Relaxed structures: Fm-3m MgO(100) on I4/mcm Ba3TiS5(001)

8 cells of MgO(100) on 1 of Ba3TiS5(001), with [010] along [100]; the film is strained by +0.7% and +0.7% in the plane and −0.1% along its normal. The learned potential PET-MAD placed the film on the substrate, for up to three pairs of terminations. DFT then relaxed up to 6 Å on each side of the interface, with the rest of the substrate held and the rest of the film rigid, and the same atoms of each slab alone.

The interface (18 Ba, 72 Mg, 72 O, 30 S and 6 Ti atoms), relaxed in r2SCAN+rVV10:
198
Lattice="8.4275 0 0 0 8.4275 0 0 0 53.76" pbc="T T F"
S 3.976 4.101 6.64
Ba 3.47 6.873 6.916
Ba 1.348 3.05 7.028
S 2.66 0.915 8.78
S 1.265 5.568 8.821
S 7.304 2.8 8.967
S 5.559 7.115 9.031
Ti 0.041 4.239 10.207
Ba 4.325 4.189 10.231
Ti 4.16 8.4 10.214
Ba 8.389 0.002 10.52
S 5.363 1.309 11.572
S 1.359 3.022 11.574
S 7.19 5.414 11.643
S 2.994 7.146 11.654
S 0 0 13.708
Ba 2.854 1.36 13.708
Ba 7.067 2.854 13.708
S 4.214 4.214 13.708
Ba 1.36 5.574 13.708
Ba 5.574 7.067 13.708
S 5.47 1.257 15.816
S 1.257 2.957 15.816
S 7.171 5.47 15.816
S 2.957 7.171 15.816
Ba 0 0 17.175
Ti 4.214 0 17.175
Ti 0 4.214 17.175
Ba 4.214 4.214 17.175
S 2.957 1.257 18.534
S 7.171 2.957 18.534
S 1.257 5.47 18.534
S 5.47 7.171 18.534
S 0 0 20.642
Ba 5.574 1.36 20.642
Ba 1.36 2.854 20.642
S 4.214 4.214 20.642
Ba 7.067 5.574 20.642
Ba 2.854 7.067 20.642
S 2.996 1.295 22.721
S 7.185 3.014 22.714
S 1.348 5.4 22.794
S 5.36 7.131 22.775
Ba 8.383 0.012 23.846
Ba 4.326 4.215 24.083
Ti 4.163 0.028 24.158
Ti 0.018 4.2 24.16
S 5.553 1.315 25.345
S 7.282 5.643 25.385
S 1.225 2.868 25.566
S 2.633 7.536 25.574
Ba 1.285 5.411 27.325
Ba 3.371 1.587 27.409
S 4.027 4.419 27.547
Mg 3.685 4.522 30.049
O 1.472 4.536 30.243
O 1.521 0.306 30.316
O 5.722 0.301 30.335
O 3.603 2.334 30.293
Mg 5.72 6.602 30.338
O 7.857 6.626 30.315
Mg 7.823 0.304 30.372
Mg 1.492 2.418 30.416
Mg 5.741 2.428 30.373
O 7.84 2.403 30.363
O 5.763 4.514 30.421
Mg 7.801 4.51 30.421
O 3.604 6.647 30.376
Mg 3.635 0.261 30.489
Mg 1.528 6.645 30.471
Mg 3.626 2.434 32.443
Mg 1.51 0.31 32.483
O 3.615 0.301 32.494
Mg 5.733 0.298 32.465
O 7.841 0.298 32.461
O 1.516 2.413 32.46
O 5.723 2.398 32.464
Mg 7.826 2.41 32.468
Mg 1.538 4.515 32.45
O 3.607 4.504 32.463
Mg 5.701 4.517 32.454
O 7.854 4.518 32.475
O 1.509 6.624 32.481
Mg 3.635 6.582 32.461
O 5.733 6.63 32.464
Mg 7.822 6.619 32.466
O 1.51 0.304 34.562
Mg 3.622 0.302 34.562
O 5.73 0.301 34.562
Mg 7.832 0.301 34.565
Mg 1.517 2.414 34.563
O 3.619 2.408 34.561
Mg 5.723 2.409 34.559
O 7.835 2.406 34.557
O 1.514 4.514 34.562
Mg 3.618 4.511 34.56
O 5.728 4.514 34.557
Mg 7.836 4.516 34.557
Mg 1.514 6.619 34.565
O 3.621 6.619 34.561
Mg 5.727 6.621 34.561
O 7.834 6.624 34.561
Mg 1.513 0.301 36.654
O 3.62 0.301 36.654
Mg 5.727 0.301 36.654
O 7.834 0.301 36.654
O 1.513 2.408 36.654
Mg 3.62 2.408 36.654
O 5.727 2.408 36.654
Mg 7.834 2.408 36.654
Mg 1.513 4.515 36.654
O 3.62 4.515 36.654
Mg 5.727 4.515 36.654
O 7.834 4.515 36.654
O 1.513 6.622 36.654
Mg 3.62 6.622 36.654
O 5.727 6.622 36.654
Mg 7.834 6.622 36.654
O 1.513 0.301 38.744
Mg 3.62 0.301 38.744
O 5.727 0.301 38.744
Mg 7.834 0.301 38.744
Mg 1.513 2.408 38.744
O 3.62 2.408 38.744
Mg 5.727 2.408 38.744
O 7.834 2.408 38.744
O 1.513 4.515 38.744
Mg 3.62 4.515 38.744
O 5.727 4.515 38.744
Mg 7.834 4.515 38.744
Mg 1.513 6.622 38.744
O 3.62 6.622 38.744
Mg 5.727 6.622 38.744
O 7.834 6.622 38.744
Mg 1.513 0.301 40.833
O 3.62 0.301 40.833
Mg 5.727 0.301 40.833
O 7.834 0.301 40.833
O 1.513 2.408 40.833
Mg 3.62 2.408 40.833
O 5.727 2.408 40.833
Mg 7.834 2.408 40.833
Mg 1.513 4.515 40.833
O 3.62 4.515 40.833
Mg 5.727 4.515 40.833
O 7.834 4.515 40.833
O 1.513 6.622 40.833
Mg 3.62 6.622 40.833
O 5.727 6.622 40.833
Mg 7.834 6.622 40.833
O 1.512 0.3 42.908
Mg 3.618 0.3 42.925
O 5.725 0.3 42.908
Mg 7.832 0.3 42.925
Mg 1.512 2.407 42.925
O 3.618 2.407 42.908
Mg 5.725 2.407 42.925
O 7.832 2.407 42.908
O 1.512 4.514 42.908
Mg 3.618 4.514 42.925
O 5.725 4.514 42.908
Mg 7.832 4.514 42.925
Mg 1.512 6.621 42.925
O 3.618 6.621 42.908
Mg 5.725 6.621 42.925
O 7.832 6.621 42.908
Mg 1.512 0.299 45.012
O 3.618 0.299 44.994
Mg 5.726 0.299 45.012
O 7.832 0.299 44.994
O 1.511 2.406 44.994
Mg 3.619 2.406 45.012
O 5.725 2.406 44.994
Mg 7.833 2.406 45.012
Mg 1.512 4.513 45.012
O 3.618 4.513 44.994
Mg 5.726 4.513 45.012
O 7.832 4.513 44.994
O 1.511 6.62 44.994
Mg 3.619 6.62 45.012
O 5.725 6.62 44.994
Mg 7.833 6.62 45.012
O 1.512 0.299 47.111
Mg 3.619 0.298 47.093
O 5.726 0.299 47.111
Mg 7.833 0.298 47.093
Mg 1.512 2.405 47.093
O 3.619 2.405 47.111
Mg 5.726 2.405 47.093
O 7.833 2.405 47.111
O 1.512 4.512 47.111
Mg 3.619 4.512 47.093
O 5.726 4.512 47.111
Mg 7.833 4.512 47.093
Mg 1.512 6.619 47.093
O 3.619 6.619 47.111
Mg 5.726 6.619 47.093
O 7.833 6.619 47.111

The strained slab of Fm-3m MgO(100) alone (72 Mg and 72 O atoms), relaxed in r2SCAN+rVV10:
144
Lattice="8.4275 0 0 0 8.4275 0 0 0 30.24" pbc="T T F"
O 1.509 0.31 6.729
O 5.722 0.31 6.729
O 3.615 2.417 6.729
O 7.829 2.417 6.729
O 1.509 4.524 6.729
O 5.722 4.524 6.729
O 3.615 6.631 6.729
O 7.829 6.631 6.729
Mg 3.615 0.31 6.771
Mg 7.829 0.31 6.771
Mg 1.508 2.417 6.771
Mg 5.722 2.417 6.771
Mg 3.615 4.524 6.771
Mg 7.829 4.524 6.771
Mg 1.508 6.631 6.771
Mg 5.722 6.631 6.771
Mg 1.509 0.31 8.842
O 3.615 0.31 8.849
Mg 5.722 0.31 8.842
O 7.829 0.31 8.849
O 1.509 2.417 8.849
Mg 3.615 2.417 8.842
O 5.722 2.417 8.849
Mg 7.829 2.417 8.842
Mg 1.509 4.524 8.842
O 3.615 4.524 8.849
Mg 5.722 4.524 8.842
O 7.829 4.524 8.849
O 1.509 6.631 8.849
Mg 3.615 6.631 8.842
O 5.722 6.631 8.849
Mg 7.829 6.631 8.842
O 1.509 0.311 10.938
Mg 3.615 0.311 10.939
O 5.722 0.311 10.938
Mg 7.829 0.311 10.939
Mg 1.509 2.417 10.939
O 3.615 2.417 10.938
Mg 5.722 2.417 10.939
O 7.829 2.417 10.938
O 1.509 4.524 10.938
Mg 3.615 4.524 10.939
O 5.722 4.524 10.938
Mg 7.829 4.524 10.939
Mg 1.509 6.631 10.939
O 3.615 6.631 10.938
Mg 5.722 6.631 10.939
O 7.829 6.631 10.938
Mg 1.509 0.311 13.031
O 3.615 0.311 13.031
Mg 5.722 0.311 13.031
O 7.829 0.311 13.031
O 1.509 2.418 13.031
Mg 3.615 2.418 13.031
O 5.722 2.418 13.031
Mg 7.829 2.418 13.031
Mg 1.509 4.524 13.031
O 3.615 4.524 13.031
Mg 5.722 4.524 13.031
O 7.829 4.524 13.031
O 1.509 6.631 13.031
Mg 3.615 6.631 13.031
O 5.722 6.631 13.031
Mg 7.829 6.631 13.031
O 1.509 0.311 15.12
Mg 3.615 0.311 15.12
O 5.722 0.311 15.12
Mg 7.829 0.311 15.12
Mg 1.509 2.418 15.12
O 3.615 2.418 15.12
Mg 5.722 2.418 15.12
O 7.829 2.418 15.12
O 1.509 4.524 15.12
Mg 3.615 4.524 15.12
O 5.722 4.524 15.12
Mg 7.829 4.524 15.12
Mg 1.509 6.631 15.12
O 3.615 6.631 15.12
Mg 5.722 6.631 15.12
O 7.829 6.631 15.12
Mg 1.509 0.311 17.209
O 3.615 0.311 17.209
Mg 5.722 0.311 17.209
O 7.829 0.311 17.209
O 1.509 2.418 17.209
Mg 3.615 2.418 17.209
O 5.722 2.418 17.209
Mg 7.829 2.418 17.209
Mg 1.509 4.524 17.209
O 3.615 4.524 17.209
Mg 5.722 4.524 17.209
O 7.829 4.524 17.209
O 1.509 6.631 17.209
Mg 3.615 6.631 17.209
O 5.722 6.631 17.209
Mg 7.829 6.631 17.209
O 1.507 0.309 19.284
Mg 3.614 0.309 19.301
O 5.721 0.309 19.284
Mg 7.828 0.309 19.301
Mg 1.507 2.416 19.301
O 3.614 2.416 19.284
Mg 5.721 2.416 19.301
O 7.828 2.416 19.284
O 1.507 4.523 19.284
Mg 3.614 4.523 19.301
O 5.721 4.523 19.284
Mg 7.828 4.523 19.301
Mg 1.507 6.63 19.301
O 3.614 6.63 19.284
Mg 5.721 6.63 19.301
O 7.828 6.63 19.284
Mg 1.508 0.309 21.389
O 3.613 0.308 21.37
Mg 5.721 0.309 21.389
O 7.827 0.308 21.37
O 1.507 2.415 21.37
Mg 3.614 2.416 21.389
O 5.72 2.415 21.37
Mg 7.828 2.416 21.389
Mg 1.508 4.522 21.389
O 3.613 4.522 21.37
Mg 5.721 4.522 21.389
O 7.827 4.522 21.37
O 1.507 6.629 21.37
Mg 3.614 6.629 21.389
O 5.72 6.629 21.37
Mg 7.828 6.629 21.389
O 1.508 0.308 23.487
Mg 3.615 0.307 23.469
O 5.722 0.308 23.487
Mg 7.829 0.307 23.469
Mg 1.508 2.414 23.469
O 3.615 2.415 23.487
Mg 5.722 2.414 23.469
O 7.828 2.415 23.487
O 1.508 4.521 23.487
Mg 3.615 4.521 23.469
O 5.722 4.521 23.487
Mg 7.829 4.521 23.469
Mg 1.508 6.628 23.469
O 3.615 6.628 23.487
Mg 5.722 6.628 23.469
O 7.828 6.628 23.487
